Relaxed surfaces of Mg10Sb2Te7 (I-4m2)

Miller indices refer to the conventional cell with roughly a = 4.6 Å, c = 58.0 Å. A slab's termination, or an adsorbate's site, needn't be the most stable one. Unless it was free, the lattice is the bulk crystal's, which may come from another functional.

A (101) slab (30 Mg, 6 Sb and 21 Te atoms), relaxed in r2SCAN+rVV10 with the first 21 atoms held:
57
Lattice="4.5924 0 0 -2.2962 29.127 0 0 0 27.7868" pbc="T T F"
Mg 2.296 25.381 11.471
Mg 2.296 28.765 11.738
Sb 2.296 1.321 11.871
Mg 0 3.022 12.006
Te 2.296 7.77 12.381
Mg 0 9.356 12.507
Te 2.296 14.111 12.883
Mg 0 15.696 13.008
Te 2.296 20.451 13.384
Mg 0 22.037 13.509
Sb 2.296 26.901 13.894
Mg 0 28.584 14.027
Te 0 4.419 14.42
Mg 2.296 6.004 14.545
Te 0 10.76 14.921
Mg 2.296 12.345 15.046
Te 0 17.1 15.422
Mg 2.296 18.685 15.548
Te 0 23.441 15.924
Mg 2.296 25.019 16.049
Mg 2.296 28.403 16.316
Sb 2.296 1.44 6.984
Mg 2.296 28.914 7.226
Te 2.296 8.013 7.635
Mg 0 2.812 7.945
Te 2.296 14.348 8.133
Mg 0 9.249 8.412
Te 2.296 20.659 8.626
Mg 0 15.581 8.91
Sb 2.296 27.201 9.335
Mg 0 21.879 9.419
Mg 0 28.876 9.453
Te 0 4.788 9.835
Mg 2.296 6.416 9.893
Te 0 11.158 10.382
Mg 2.296 12.765 10.404
Te 0 17.491 10.88
Mg 2.296 19.094 10.913
Te 0 23.803 11.369
Sb 2.296 0.947 16.55
Mg 0 2.685 16.654
Te 2.296 7.451 16.926
Mg 0 9.037 17.162
Te 2.296 13.789 17.426
Mg 0 15.38 17.66
Te 2.296 20.117 17.925
Mg 0 21.704 18.148
Sb 2.296 26.572 18.501
Mg 0 28.026 18.517
Mg 2.296 5.243 18.561
Te 0 3.91 19.141
Mg 2.296 11.594 19.075
Te 0 10.253 19.647
Mg 2.296 17.928 19.579
Mg 2.296 24.24 19.963
Te 0 16.585 20.15
Te 0 22.92 20.619

A (1 1 18) slab (50 Mg, 10 Sb and 35 Te atoms), relaxed in r2SCAN+rVV10:
95
Lattice="6.4947 0 0 0 41.198 0 0 0 23.7141" pbc="T T F"
Sb 1.789 4.401 6.912
Te 1.688 36.169 7
Te 1.724 8.948 7.13
Te 1.713 13.485 7.139
Te 1.712 18.027 7.144
Te 1.693 27.109 7.148
Te 1.669 31.657 7.122
Te 1.71 22.57 7.15
Sb 1.274 41.057 7.172
Mg 3.041 2.017 7.316
Mg 0.053 2.438 7.722
Mg 0.415 38.437 7.728
Mg 0.443 6.639 7.766
Mg 0.397 11.21 7.822
Mg 0.392 15.755 7.824
Mg 0.391 20.296 7.829
Mg 0.378 24.834 7.831
Mg 0.37 29.376 7.831
Mg 0.344 33.93 7.785
Mg 3.1 36.219 9.385
Mg 3 4.495 9.483
Mg 3.181 8.924 9.477
Mg 3.157 13.482 9.495
Mg 3.155 18.026 9.502
Mg 3.155 22.569 9.509
Mg 3.133 27.101 9.508
Mg 3.132 31.653 9.469
Sb 4.675 38.621 9.467
Mg 2.975 40.924 9.498
Te 4.823 6.647 9.555
Te 4.794 11.212 9.593
Te 4.792 15.755 9.598
Te 4.791 20.298 9.603
Te 4.788 24.843 9.615
Te 4.76 29.379 9.593
Te 4.745 33.952 9.567
Mg 6.254 41.013 9.58
Sb 4.59 2.112 9.675
Te 1.594 8.946 11.836
Mg 6.435 11.216 11.845
Te 1.544 31.601 11.806
Mg 6.415 33.86 11.803
Sb 1.46 36.296 11.777
Mg 6.415 2.194 11.911
Te 1.544 4.453 11.908
Mg 6.384 6.714 11.855
Te 1.588 13.488 11.851
Mg 6.429 15.757 11.854
Te 1.588 18.027 11.857
Mg 6.429 20.297 11.86
Te 1.588 22.566 11.863
Mg 6.435 24.838 11.869
Te 1.594 27.108 11.878
Mg 6.384 29.34 11.859
Mg 3.102 38.626 11.857
Mg 6.3 38.626 11.857
Sb 1.46 40.956 11.937
Sb 4.59 33.942 14.039
Te 4.745 2.102 14.147
Te 4.76 6.675 14.122
Te 4.788 11.211 14.099
Te 4.791 15.756 14.111
Te 4.792 20.299 14.116
Te 4.794 24.842 14.121
Mg 6.254 36.239 14.134
Mg 3.132 4.401 14.246
Mg 3.133 8.952 14.206
Mg 3.155 13.485 14.205
Mg 3.155 18.028 14.212
Mg 3.157 22.572 14.219
Mg 3.181 27.13 14.237
Te 4.823 29.407 14.159
Mg 3 31.559 14.231
Mg 2.975 36.328 14.216
Sb 4.675 38.631 14.247
Mg 3.1 41.033 14.329
Mg 0.344 2.124 15.929
Mg 0.37 6.678 15.883
Mg 0.378 11.22 15.883
Mg 0.391 15.757 15.885
Mg 0.392 20.299 15.89
Mg 0.397 24.843 15.892
Mg 0.443 29.415 15.948
Mg 0.053 33.616 15.992
Mg 0.415 38.815 15.986
Mg 3.041 34.037 16.398
Sb 1.274 36.195 16.542
Te 1.669 4.397 16.593
Te 1.693 8.945 16.566
Te 1.71 13.484 16.564
Te 1.712 18.027 16.571
Te 1.713 22.569 16.575
Te 1.724 27.106 16.584
Te 1.688 41.083 16.714
Sb 1.789 31.653 16.803

A (101) slab (30 Mg, 6 Sb and 21 Te atoms), relaxed in r2SCAN+rVV10 with the first 19 atoms held:
57
Lattice="4.5924 0 0 -2.2962 29.127 0 0 0 27.662" pbc="T T F"
Te 0 4.781 11.738
Mg 2.296 6.366 11.863
Te 0 11.122 12.24
Mg 2.296 12.707 12.365
Te 0 17.462 12.741
Mg 2.296 19.047 12.866
Te 0 23.803 13.242
Mg 2.296 25.381 13.367
Mg 2.296 28.765 13.635
Sb 2.296 1.321 13.768
Mg 0 3.022 13.902
Te 2.296 7.77 14.278
Mg 0 9.356 14.403
Te 2.296 14.111 14.779
Mg 0 15.696 14.905
Te 2.296 20.451 15.281
Mg 0 22.037 15.406
Sb 2.296 26.901 15.791
Mg 0 28.584 15.924
Te 0 5.063 7.015
Te 0 11.375 7.496
Mg 2.296 6.274 7.787
Te 0 17.696 7.991
Mg 2.296 12.603 8.27
Te 0 24.042 8.544
Mg 2.296 18.924 8.763
Sb 2.296 1.622 8.942
Mg 0 0.126 9.042
Mg 0 3.402 9.226
Mg 2.296 25.19 9.448
Te 2.296 8.187 9.763
Mg 0 9.778 9.755
Te 2.296 14.512 10.245
Mg 0 16.112 10.263
Te 2.296 20.833 10.737
Mg 0 22.421 10.779
Sb 2.296 27.351 11.178
Mg 0 29.073 11.254
Te 0 4.497 16.271
Mg 2.296 6.091 16.525
Te 0 10.807 16.784
Mg 2.296 12.399 17.019
Te 0 17.148 17.28
Mg 2.296 18.736 17.522
Te 0 23.457 17.773
Mg 0 2.326 17.899
Mg 2.296 25.024 18.069
Mg 0 8.628 18.444
Mg 2.296 28.188 18.353
Sb 2.296 0.891 18.546
Mg 0 14.959 18.931
Te 2.296 7.28 19.019
Mg 0 21.276 19.431
Te 2.296 13.615 19.502
Te 2.296 19.936 20.011
Sb 2.296 26.387 20.505
Mg 0 27.796 20.452

A (100) slab (50 Mg, 10 Sb and 35 Te atoms), relaxed in r2SCAN+rVV10:
95
Lattice="4.5924 0 0 0 58.0727 0 0 0 23.5049" pbc="T T F"
Sb 0 30.642 6.782
Te 0 4.906 6.999
Te 0 11.277 7.022
Te 0 17.681 7.024
Te 0 24.091 7.049
Mg 2.296 28.983 6.983
Te 0 37.166 6.967
Te 0 43.482 6.995
Te 0 49.841 6.994
Sb 0 56.406 7.013
Mg 2.296 57.923 7.223
Mg 2.296 32.091 7.634
Mg 2.296 38.483 7.638
Mg 2.296 6.161 7.693
Mg 2.296 12.542 7.701
Mg 2.296 18.945 7.705
Mg 2.296 44.805 7.659
Mg 2.296 51.157 7.672
Mg 2.296 25.314 7.819
Mg 0 29.273 9.345
Mg 0 35.787 9.347
Mg 0 54.836 9.345
Sb 2.296 1.749 9.377
Mg 0 3.456 9.375
Mg 0 9.821 9.388
Mg 0 16.216 9.384
Mg 0 22.614 9.399
Te 2.296 34.148 9.43
Mg 0 42.119 9.387
Mg 0 48.475 9.383
Mg 0 58.062 9.363
Te 2.296 8.247 9.495
Te 2.296 14.641 9.49
Te 2.296 21.039 9.5
Sb 2.296 27.573 9.451
Te 2.296 40.488 9.487
Te 2.296 46.843 9.474
Te 2.296 53.206 9.473
Mg 2.296 0.117 11.752
Te 0 5.002 11.752
Mg 2.296 6.594 11.752
Te 0 11.401 11.752
Mg 2.296 12.994 11.752
Te 0 17.789 11.752
Mg 2.296 19.381 11.752
Te 0 24.214 11.752
Mg 2.296 25.813 11.752
Mg 2.296 29.213 11.752
Sb 0 30.896 11.752
Mg 2.296 32.626 11.752
Te 0 37.244 11.752
Mg 2.296 38.892 11.752
Te 0 43.626 11.752
Mg 2.296 45.267 11.752
Te 0 49.979 11.752
Mg 2.296 51.627 11.752
Sb 0 56.451 11.752
Te 2.296 8.247 14.01
Te 2.296 14.641 14.015
Te 2.296 21.039 14.005
Te 2.296 40.488 14.018
Te 2.296 46.843 14.031
Te 2.296 53.206 14.031
Sb 2.296 1.749 14.128
Mg 0 3.456 14.13
Mg 0 9.821 14.117
Mg 0 16.216 14.12
Mg 0 22.614 14.106
Sb 2.296 27.573 14.054
Te 2.296 34.148 14.075
Mg 0 42.119 14.118
Mg 0 48.475 14.122
Mg 0 58.062 14.142
Mg 0 29.273 14.16
Mg 0 35.787 14.158
Mg 0 54.836 14.16
Mg 2.296 25.314 15.685
Mg 2.296 6.161 15.812
Mg 2.296 12.542 15.803
Mg 2.296 18.945 15.8
Mg 2.296 44.805 15.846
Mg 2.296 51.157 15.833
Mg 2.296 32.091 15.871
Mg 2.296 38.483 15.867
Mg 2.296 57.923 16.282
Te 0 4.906 16.506
Te 0 11.277 16.483
Te 0 17.681 16.481
Te 0 24.091 16.456
Mg 2.296 28.983 16.522
Te 0 37.166 16.537
Te 0 43.482 16.51
Te 0 49.841 16.511
Sb 0 56.406 16.492
Sb 0 30.642 16.723

A (001) slab (20 Mg, 4 Sb and 14 Te atoms), relaxed in r2SCAN+rVV10 with the first 28 atoms held:
38
Lattice="6.4947 0 0 0 6.4947 0 0 0 43.3564" pbc="T T F"
Te 1.624 1.624 11.93
Te 4.871 4.871 11.93
Mg 0 0 13.52
Mg 3.247 3.247 13.52
Te 4.871 1.624 15.11
Te 1.624 4.871 15.11
Mg 3.247 0 16.7
Mg 0 3.247 16.7
Te 1.624 1.624 18.291
Te 4.871 4.871 18.291
Mg 0 0 19.881
Mg 3.247 3.247 19.881
Te 4.871 1.624 21.471
Te 1.624 4.871 21.471
Mg 3.247 0 23.061
Mg 0 3.247 23.061
Te 1.624 1.624 24.651
Te 4.871 4.871 24.651
Mg 0 0 26.234
Mg 3.247 3.247 26.234
Sb 4.871 1.624 27.94
Sb 1.624 4.871 27.94
Mg 0 0 29.629
Mg 3.247 0 29.629
Mg 0 3.247 29.629
Mg 3.247 3.247 29.629
Sb 1.624 1.624 31.317
Sb 4.871 4.871 31.317
Te 4.75 1.744 8.746
Te 1.744 4.75 8.746
Mg 0 0 9.677
Mg 3.247 0 10.248
Mg 0 3.247 10.248
Mg 0 0 33.158
Mg 3.247 3.247 33.158
Mg 0 3.247 33.332
Te 4.821 1.574 34.6
Te 1.673 4.921 34.6
